Relaxed structures from a DFT study of an ordered monolayer of the thiol C12H10S (R-SH → RS* + H*, R = biphenyl-4-yl, H* on a surface anion) on bare monoclinic WO3(001)

They can include metastable forms, forms that only their symmetry keeps from distorting, and reference structures, such as a clean host or a free molecule. Many lattices were held, and may come from another functional. Learned potentials proposed many of the starting structures, and made any amorphous part.

A slab (24 C, 20 H, 48 O, 2 S and 16 W atoms), relaxed in rev-vdW-DF2 with the first 32 atoms held:
110
Lattice="5.1873 5.2081 0 -5.2289 5.2081 0 0 0 48" pbc="T T F"
O -1.098 1.441 1.007
O -0.805 6.32 1
O -2.29 4.812 2.746
O 2.88 4.854 2.699
W -1.08 6.256 2.661
W 4.048 6.331 2.661
O -4.856 5.127 2.781
O -2.564 7.489 2.782
O 0.109 2.528 3.24
O 0.368 5.108 3.168
O 2.628 7.508 3.171
O 0.051 7.768 3.194
W 1.564 3.659 3.407
W -3.744 3.763 3.408
O 4.067 5.947 4.964
O -1.424 6.228 4.976
O 1.916 3.687 5.095
O -3.694 4.072 5.104
W -1.072 1.102 6.664
O 0.459 2.131 6.727
O -2.209 2.538 6.728
O 0.05 4.708 6.725
W -1.014 6.202 6.665
O 0.395 7.387 6.666
O 2.626 5.152 7.223
O -2.19 7.699 7.233
O -0.018 9.959 7.222
W 1.601 3.622 7.293
W -3.709 3.694 7.293
O -2.533 5.107 7.284
O -0.984 1.367 8.868
O -0.675 6.237 8.857
O 1.206 3.578 9.013
O 1.507 8.467 9.003
O 3.127 4.643 10.569
W -1.014 6.184 10.596
W 4.21 6.157 10.588
O -2.034 4.611 10.652
O -4.633 5.131 10.672
O -2.557 7.249 10.655
O 0.557 5.151 11.115
O 2.666 7.227 11.099
O 0.022 7.748 11.123
O 0.074 2.489 11.2
W 1.584 3.579 11.178
W 1.597 8.766 11.179
O 4.191 5.8 12.763
O -1.301 6.111 12.79
O 1.972 3.555 12.899
O -3.506 3.857 12.919
W -0.936 6.122 14.518
W 4.244 6.064 14.504
O 0.607 7.174 14.583
O 0.625 1.91 14.666
O -1.957 2.433 14.708
O 0.112 4.552 14.671
O 2.707 5.071 15.037
O 0.076 9.753 15
W -3.505 3.516 15.145
W 1.659 3.469 15.149
O -2.442 5.065 15.144
O -1.971 7.638 15.056
O 1.421 3.429 16.866
O 1.632 8.401 16.854
S -0.374 5.905 17.292
H 0.755 6.669 17.293
S -0.557 0.698 17.354
H 4.063 4.676 17.403
H -3.04 5.646 18.3
H -0.458 3.298 18.52
C -1.241 6.834 18.525
C 3.652 6.631 18.639
C -2.525 6.413 18.886
H 2.374 4.905 18.959
H 0.388 8.197 18.963
C -1.213 2.718 19.059
C 2.672 5.894 19.318
C -0.596 7.834 19.266
C -3.125 6.935 20.03
C -1.816 3.237 20.201
H 1.113 1.362 20.312
C -1.199 8.328 20.42
H -1.52 4.233 20.541
C 2.1 6.417 20.475
C -2.453 7.858 20.855
H 1.351 5.822 21.006
C 2.464 7.685 20.965
H -0.676 9.093 20.999
H 0.144 2.804 21.6
H -3.065 5.075 21.773
C 2.219 3.073 22.159
C 1.967 8.178 22.269
C 0.833 3.08 22.4
C -3.309 4.347 22.549
H 1.721 6.197 23.12
H -1.071 8.618 23.075
C 3.075 3.438 23.216
C 1.633 7.272 23.292
C 0.317 3.445 23.644
H -0.765 3.448 23.801
C -3.706 4.803 23.806
H -3.769 5.878 23.994
C 2.561 3.794 24.462
C 1.238 7.728 24.55
C 1.181 3.8 24.684
C 1.166 9.098 24.816
H 3.25 4.062 25.267
H 0.997 7.001 25.33
H 0.78 4.077 25.662
H 0.87 9.453 25.806

A slab (24 C, 20 H, 48 O, 2 S and 16 W atoms), relaxed in rev-vdW-DF2 with the first 32 atoms held:
110
Lattice="5.1873 5.2081 0 -5.2289 5.2081 0 0 0 48" pbc="T T F"
O -1.098 1.441 1.007
O -0.805 6.32 1
O -2.29 4.812 2.746
O 2.88 4.854 2.699
W -1.08 6.256 2.661
W 4.048 6.331 2.661
O -4.856 5.127 2.781
O -2.564 7.489 2.782
O 0.109 2.528 3.24
O 0.368 5.108 3.168
O 2.628 7.508 3.171
O 0.051 7.768 3.194
W 1.564 3.659 3.407
W -3.744 3.763 3.408
O 4.067 5.947 4.964
O -1.424 6.228 4.976
O 1.916 3.687 5.095
O -3.694 4.072 5.104
W -1.072 1.102 6.664
O 0.459 2.131 6.727
O -2.209 2.538 6.728
O 0.05 4.708 6.725
W -1.014 6.202 6.665
O 0.395 7.387 6.666
O 2.626 5.152 7.223
O -2.19 7.699 7.233
O -0.018 9.959 7.222
W 1.601 3.622 7.293
W -3.709 3.694 7.293
O -2.533 5.107 7.284
O -0.984 1.367 8.868
O -0.675 6.237 8.857
O 1.192 3.572 9.01
O 1.482 8.475 9.004
O 3.111 4.634 10.535
O -2.048 4.605 10.63
W -1.025 6.171 10.595
W 4.174 6.156 10.587
O -2.565 7.242 10.637
O -4.659 5.127 10.717
O 2.641 7.224 11.046
O 0.543 5.136 11.122
O 0.011 7.735 11.149
O 0.068 2.476 11.217
W 1.574 3.564 11.17
W 1.574 8.77 11.175
O 4.054 5.821 12.755
O -1.362 6.087 12.789
O 2.015 3.548 12.882
O -3.446 3.841 12.911
O 0.613 1.888 14.531
W 4.24 6.038 14.492
W -0.915 6.07 14.499
O 0.589 7.164 14.481
O 0.128 4.524 14.574
O -1.972 2.386 14.833
O 0.069 9.736 14.88
W 1.681 3.421 15.098
O 2.727 5.016 15.108
O -1.98 7.571 15.108
W 1.666 8.698 15.125
O -2.411 5.008 15.197
O 1.244 3.318 16.77
O 1.416 8.41 16.812
S 0.078 5.947 17.284
S -0.182 0.689 17.402
H -1.687 3.139 17.583
H -0.496 4.758 17.589
H 4.442 4.692 17.678
H -2.688 6.859 17.705
C -2.075 7.192 18.541
C -1.497 2.795 18.598
C -0.715 6.885 18.578
C -0.841 1.581 18.795
H 1.505 2.908 19.544
H -2.566 4.424 19.479
C 2.575 2.7 19.589
C -1.993 3.515 19.683
H 1.134 7.076 19.68
C 0.066 7.302 19.662
C -0.634 1.117 20.1
H -0.08 0.191 20.273
H 1.042 4.615 20.689
C -0.521 8.007 20.71
C -1.895 8.319 20.7
C -1.843 3.043 20.999
H -2.618 5.674 21.14
C -1.135 1.838 21.18
H 0.111 8.33 21.541
C 1.48 4.5 21.684
C 2.69 3.798 21.843
C -2.838 5.106 22.048
C -2.462 3.753 22.143
H -0.959 1.449 22.186
H -0.117 5.593 22.63
C 0.826 5.061 22.78
H 1.475 1.596 23.005
C 3.243 3.72 23.134
C -3.475 5.753 23.106
C -2.738 3.079 23.347
H -1.053 8.383 23.296
H 2.694 7.229 23.447
C 1.371 4.944 24.061
C 2.592 4.286 24.23
C -3.743 5.069 24.294
C -3.366 3.728 24.409
H 0.849 5.372 24.921
H -4.243 5.578 25.121
H 3.033 4.193 25.225
H 1.614 8.384 25.329

A slab (24 C, 20 H, 48 O, 2 S and 16 W atoms), relaxed in rev-vdW-DF2 with the first 32 atoms held:
110
Lattice="5.1873 5.2081 0 -5.2289 5.2081 0 0 0 48" pbc="T T F"
O -1.098 1.441 1.007
O -0.805 6.32 1
O -2.29 4.812 2.746
O 2.88 4.854 2.699
W -1.08 6.256 2.661
W 4.048 6.331 2.661
O -4.856 5.127 2.781
O -2.564 7.489 2.782
O 0.109 2.528 3.24
O 0.368 5.108 3.168
O 2.628 7.508 3.171
O 0.051 7.768 3.194
W 1.564 3.659 3.407
W -3.744 3.763 3.408
O 4.067 5.947 4.964
O -1.424 6.228 4.976
O 1.916 3.687 5.095
O -3.694 4.072 5.104
W -1.072 1.102 6.664
O 0.459 2.131 6.727
O -2.209 2.538 6.728
O 0.05 4.708 6.725
W -1.014 6.202 6.665
O 0.395 7.387 6.666
O 2.626 5.152 7.223
O -2.19 7.699 7.233
O -0.018 9.959 7.222
W 1.601 3.622 7.293
W -3.709 3.694 7.293
O -2.533 5.107 7.284
O -0.984 1.367 8.868
O -0.675 6.237 8.857
O 1.195 3.575 9.011
O 1.487 8.477 9.004
O 3.117 4.641 10.544
O -2.048 4.608 10.647
W -1.025 6.175 10.594
W 4.179 6.167 10.59
O -2.566 7.248 10.644
O -4.655 5.131 10.725
O 0.544 5.144 11.115
O 2.646 7.224 11.054
O 0.008 7.739 11.137
O 0.071 2.484 11.219
W 1.579 3.574 11.171
W 1.572 8.772 11.182
O 4.084 5.82 12.777
O -1.356 6.103 12.79
O 2.012 3.581 12.885
O -3.472 3.809 12.922
O 0.627 1.908 14.539
W 4.288 6.039 14.509
W -0.981 6.076 14.514
O 0.109 4.539 14.603
O 0.573 7.138 14.562
O -1.959 2.381 14.865
O 0.07 9.727 14.926
W 1.668 3.481 15.102
O 2.739 5.049 15.144
O -1.993 7.599 15.08
O -2.454 5.007 15.151
W 1.661 8.644 15.159
O 1.29 3.361 16.786
O 1.449 8.387 16.855
H 0.972 5.911 17.324
S -0.363 5.68 17.367
S 0.152 0.78 17.493
H -2.007 8.086 17.598
H -2.104 2.553 17.886
H -0.395 9.986 17.857
C -1.599 7.85 18.578
C -0.732 6.77 18.727
C -1.548 2.505 18.82
C -0.413 1.702 18.916
H 2.514 4.191 19.555
C 3.241 3.385 19.693
H -2.862 3.887 19.783
C -1.977 3.257 19.91
C -0.227 6.449 19.994
C 0.316 1.681 20.111
H 0.438 5.591 20.122
H -4.004 6.286 20.193
C -1.505 8.284 20.976
C -1.287 3.22 21.134
H 2.923 5.697 21.143
C -0.599 7.211 21.097
C -0.126 2.423 21.206
H -3.853 4.025 21.62
H 0.432 2.348 22.143
C 2.878 5.168 22.098
H -0.185 6.954 22.074
C 3.272 3.819 22.173
C -1.799 3.941 22.324
C -3.165 4.273 22.433
C 2.476 5.858 23.243
H 2.195 6.911 23.17
H 0.112 4.049 23.347
C -0.959 4.254 23.408
C -2.003 8.39 23.427
H -1.744 7.333 23.506
C -3.677 4.861 23.59
H -4.746 5.088 23.651
C 2.454 5.217 24.485
C 2.822 3.872 24.569
C -1.471 4.837 24.567
C -2.834 5.133 24.67
H -0.795 5.065 25.395
H 2.147 5.766 25.378
H 2.792 3.351 25.53
H -3.235 5.582 25.581

A slab (12 C, 10 H, 48 O, 1 S and 16 W atoms), relaxed in rev-vdW-DF2 with the first 32 atoms held:
87
Lattice="5.1873 5.2081 0 -5.2289 5.2081 0 0 0 48" pbc="T T F"
O -1.098 1.441 1.007
O -0.805 6.32 1
O -2.29 4.812 2.746
O 2.88 4.854 2.699
W -1.08 6.256 2.661
W 4.048 6.331 2.661
O -4.856 5.127 2.781
O -2.564 7.489 2.782
O 0.109 2.528 3.24
O 0.368 5.108 3.168
O 2.628 7.508 3.171
O 0.051 7.768 3.194
W 1.564 3.659 3.407
W -3.744 3.763 3.408
O 4.067 5.947 4.964
O -1.424 6.228 4.976
O 1.916 3.687 5.095
O -3.694 4.072 5.104
W -1.072 1.102 6.664
O 0.459 2.131 6.727
O -2.209 2.538 6.728
O 0.05 4.708 6.725
W -1.014 6.202 6.665
O 0.395 7.387 6.666
O 2.626 5.152 7.223
O -2.19 7.699 7.233
O -0.018 9.959 7.222
W 1.601 3.622 7.293
W -3.709 3.694 7.293
O -2.533 5.107 7.284
O -0.984 1.367 8.868
O -0.675 6.237 8.857
O 1.206 3.58 9.015
O 1.514 8.438 8.997
O -2.03 4.597 10.623
O 3.122 4.647 10.567
O -4.621 5.104 10.607
W 4.246 6.135 10.576
W -1.026 6.175 10.595
O -2.549 7.258 10.656
O 0.544 5.139 11.129
O 2.699 7.216 11.145
O 0.036 7.725 11.137
O 0.096 2.466 11.21
W 1.588 3.587 11.19
W 1.615 8.732 11.169
O 4.297 5.694 12.737
O -1.37 6.087 12.785
O 1.983 3.578 12.914
O -3.518 3.913 12.89
W 4.249 6.107 14.437
W -1.049 6.201 14.524
O 0.123 2.424 14.627
O 0.515 5.097 14.637
O 2.734 7.217 14.557
O 0.062 7.701 14.553
O -2.032 4.64 15.107
O -4.709 5.084 15.132
O -2.525 7.252 15.09
W 1.629 8.74 15.125
W 1.595 3.618 15.161
O 3.145 4.72 15.176
O 1.564 8.277 16.78
O 1.242 3.661 16.86
S -0.617 6.395 17.341
H 0.369 5.467 17.464
H -3.352 7.002 17.719
C -1.884 5.481 18.181
C -3.159 6.05 18.216
H -0.642 3.832 18.843
H 0.064 0.691 18.943
C -1.635 4.289 18.87
C -4.182 5.421 18.913
H 3.792 4.348 18.978
C -2.672 3.668 19.564
C -3.971 4.209 19.592
C -1.23 8.921 19.844
H -2.472 2.711 20.053
H 1.919 3.232 20.117
C 0.098 8.728 20.272
C 2.938 3.067 20.475
C 0.319 7.85 21.348
C -2.053 7.399 21.536
H 1.334 7.696 21.722
H -2.883 6.876 22.016
C -0.742 7.188 21.966
H -0.541 6.51 22.798

A slab (12 C, 10 H, 48 O, 1 S and 16 W atoms), relaxed in rev-vdW-DF2 with the first 32 atoms held:
87
Lattice="5.1873 5.2081 0 -5.2289 5.2081 0 0 0 48" pbc="T T F"
O -1.098 1.441 1.007
O -0.805 6.32 1
O -2.29 4.812 2.746
O 2.88 4.854 2.699
W -1.08 6.256 2.661
W 4.048 6.331 2.661
O -4.856 5.127 2.781
O -2.564 7.489 2.782
O 0.109 2.528 3.24
O 0.368 5.108 3.168
O 2.628 7.508 3.171
O 0.051 7.768 3.194
W 1.564 3.659 3.407
W -3.744 3.763 3.408
O 4.067 5.947 4.964
O -1.424 6.228 4.976
O 1.916 3.687 5.095
O -3.694 4.072 5.104
W -1.072 1.102 6.664
O 0.459 2.131 6.727
O -2.209 2.538 6.728
O 0.05 4.708 6.725
W -1.014 6.202 6.665
O 0.395 7.387 6.666
O 2.626 5.152 7.223
O -2.19 7.699 7.233
O -0.018 9.959 7.222
W 1.601 3.622 7.293
W -3.709 3.694 7.293
O -2.533 5.107 7.284
O -0.984 1.367 8.868
O -0.675 6.237 8.857
O 1.204 3.591 9.015
O 1.515 8.449 9.001
O -2.041 4.611 10.645
O 3.114 4.659 10.581
O -4.629 5.107 10.629
W 4.243 6.147 10.58
W -1.042 6.191 10.584
O -2.557 7.272 10.641
O 0.527 5.15 11.149
O 2.694 7.223 11.145
O 0.027 7.73 11.134
O 0.09 2.474 11.209
W 1.578 3.606 11.203
W 1.607 8.736 11.188
O 4.294 5.708 12.753
O -1.415 6.129 12.777
O 1.975 3.575 12.923
O -3.528 3.882 12.918
W 4.323 6.032 14.472
W -1.036 6.139 14.485
O -2.002 2.347 14.624
O 0.495 7.226 14.599
O 0.569 1.996 14.746
O 0.16 4.661 14.695
O 2.824 5.058 15.148
O 0.159 9.826 15.135
W 1.636 3.564 15.241
O -2.357 4.974 15.206
O -2.052 7.581 15.157
W 1.696 8.637 15.184
O 1.332 3.584 16.933
O 1.718 8.238 16.86
H -3.39 4.694 18.15
H -1.026 4.724 18.119
S -3.674 6.019 18.161
C -0.936 5.737 18.524
C -2.07 6.562 18.634
H 1.144 5.494 18.939
H 2.981 6.622 18.902
C 0.295 6.178 18.997
H 2.441 3.31 19.223
C -1.921 7.857 19.159
C 0.451 7.451 19.579
C -0.682 8.289 19.614
C 2.966 7.342 19.725
H -0.082 2.091 19.949
H -0.596 9.305 20.009
C 1.739 7.883 20.159
C -1.017 2.529 20.306
C -3.411 3.637 21.188
C -1.002 3.486 21.322
H 0.843 9.266 21.568
H -0.056 3.802 21.767
C -2.206 4.043 21.757
H -2.21 4.79 22.554

A slab (12 C, 10 H, 48 O, 1 S and 16 W atoms), relaxed in rev-vdW-DF2 with the first 32 atoms held:
87
Lattice="5.1873 5.2081 0 -5.2289 5.2081 0 0 0 48" pbc="T T F"
O -1.098 1.441 1.007
O -0.805 6.32 1
O -2.29 4.812 2.746
O 2.88 4.854 2.699
W -1.08 6.256 2.661
W 4.048 6.331 2.661
O -4.856 5.127 2.781
O -2.564 7.489 2.782
O 0.109 2.528 3.24
O 0.368 5.108 3.168
O 2.628 7.508 3.171
O 0.051 7.768 3.194
W 1.564 3.659 3.407
W -3.744 3.763 3.408
O 4.067 5.947 4.964
O -1.424 6.228 4.976
O 1.916 3.687 5.095
O -3.694 4.072 5.104
W -1.072 1.102 6.664
O 0.459 2.131 6.727
O -2.209 2.538 6.728
O 0.05 4.708 6.725
W -1.014 6.202 6.665
O 0.395 7.387 6.666
O 2.626 5.152 7.223
O -2.19 7.699 7.233
O -0.018 9.959 7.222
W 1.601 3.622 7.293
W -3.709 3.694 7.293
O -2.533 5.107 7.284
O -0.984 1.367 8.868
O -0.675 6.237 8.857
O 1.198 3.577 9.013
O 1.515 8.445 8.998
O 3.116 4.646 10.546
O -2.031 4.602 10.637
O -4.627 5.106 10.62
W 4.233 6.133 10.576
W -1.022 6.182 10.595
O -2.551 7.255 10.642
O 0.545 5.137 11.134
O 2.694 7.221 11.141
O 0.036 7.729 11.133
O 0.095 2.461 11.222
W 1.584 3.58 11.185
W 1.615 8.743 11.175
O 4.254 5.682 12.726
O -1.364 6.104 12.789
O 2.018 3.567 12.899
O -3.522 3.911 12.901
W 4.3 6.059 14.435
W -0.93 6.107 14.506
O 0.55 7.234 14.486
O 0.609 1.949 14.648
O -1.976 2.374 14.589
O 0.181 4.592 14.585
W -3.498 3.494 15.129
O 2.804 5.07 15.124
O -2.01 7.593 15.106
O 0.128 9.829 15.125
W 1.698 3.515 15.154
O -2.365 4.992 15.177
O 1.327 3.486 16.843
O 1.67 8.22 16.78
S -0.266 6.079 17.351
H -0.587 7.37 17.609
H -3.013 6.968 17.698
C -1.657 5.362 18.202
C -2.893 6.011 18.202
H 3.949 4.542 18.783
H 0.308 0.783 18.876
H -0.541 3.637 18.882
C -1.507 4.149 18.883
C -3.973 5.447 18.866
C -2.604 3.583 19.532
C -3.864 4.21 19.525
C -1.159 9.082 19.641
H 1.95 3.544 19.802
H -2.487 2.607 20.008
C 0.13 8.793 20.134
C 2.934 3.303 20.213
C 0.234 7.889 21.206
C -2.172 7.617 21.279
H 1.216 7.656 21.624
H -3.06 7.154 21.715
C -0.902 7.305 21.766
H -0.794 6.606 22.598
